Relaxed structures: ScBS3

In ScBS3, one B atom in 5 was replaced by Be, Si or Ge. All runs used one cell of 25 atoms, in which the atoms and the lattice relaxed.

Be substituting for B in ScBS3 (I-4m2), 1 in 5, relaxed in PBEsol (Quantum ESPRESSO):
{"group": "I-4", "cell": {"a": 7.656, "c": 14.709}, "sites": [["B", "8g", 0.0895, 0.7952, 0.7525], ["Be", "2c", 0, 0.5, 0.25], ["S", "2a", 0, 0, 0], ["S", "4e", 0, 0, 0.322], ["S", "8g", 0.0983, 0.301, 0.4884], ["S", "8g", 0.1049, 0.3069, 0.824], ["S", "8g", 0.1162, 0.2797, 0.1751], ["Sc", "2b", 0, 0, 0.5], ["Sc", "8g", 0.1014, 0.2984, 0.0023]]}

Si substituting for B in ScBS3 (I-4m2), 1 in 5, relaxed in PBEsol (Quantum ESPRESSO):
{"group": "I-4", "cell": {"a": 7.635, "c": 14.908}, "sites": [["B", "8g", 0.0891, 0.7986, 0.7493], ["S", "2a", 0, 0, 0], ["S", "4e", 0, 0, 0.3232], ["S", "8g", 0.0988, 0.301, 0.4914], ["S", "8g", 0.1055, 0.3032, 0.8217], ["S", "8g", 0.1089, 0.2808, 0.1711], ["Sc", "2b", 0, 0, 0.5], ["Sc", "8g", 0.1004, 0.2998, 0.9926], ["Si", "2c", 0, 0.5, 0.25]]}

Ge substituting for B in ScBS3 (I-4m2), 1 in 5, relaxed in PBEsol (Quantum ESPRESSO):
{"group": "I-4", "cell": {"a": 7.664, "c": 14.912}, "sites": [["B", "8g", 0.084, 0.7982, 0.7505], ["Ge", "2c", 0, 0.5, 0.25], ["S", "2a", 0, 0, 0], ["S", "4e", 0, 0, 0.3227], ["S", "8g", 0.0977, 0.3017, 0.488], ["S", "8g", 0.1093, 0.3052, 0.8214], ["S", "8g", 0.1149, 0.2675, 0.1681], ["Sc", "2b", 0, 0, 0.5], ["Sc", "8g", 0.1007, 0.2993, 0.9919]]}
